Relaxed crystal structures

AgZnInSe3 (I-42d), relaxed in HSE06:
{"group": "I-42d", "cell": {"a": 5.975, "c": 35.513}, "sites": [["Zn", "4a", 0, 0, 0], ["Zn", "4b", 0, 0, 0.5], ["Ag", "8c", 0, 0, 0.1701], ["In", "8c", 0, 0, 0.3323], ["Se", "8d", 0.7491, 0.25, 0.125], ["Se", "16e", 0.2551, 0.243, 0.0375]]}

Ag2In2SeS3 (C2), relaxed in HSE06:
{"group": "C2", "cell": {"a": 12.92, "b": 5.938, "c": 6.005, "beta": 117.31}, "sites": [["Ag", "4c", 0.1328, 0, 0.8684], ["In", "4c", 0.1258, 0.4845, 0.3789], ["Se", "2a", 0, 0.7367, 0], ["S", "2b", 0, 0.2533, 0.5], ["S", "4c", 0.2494, 0.2354, 0.268]]}
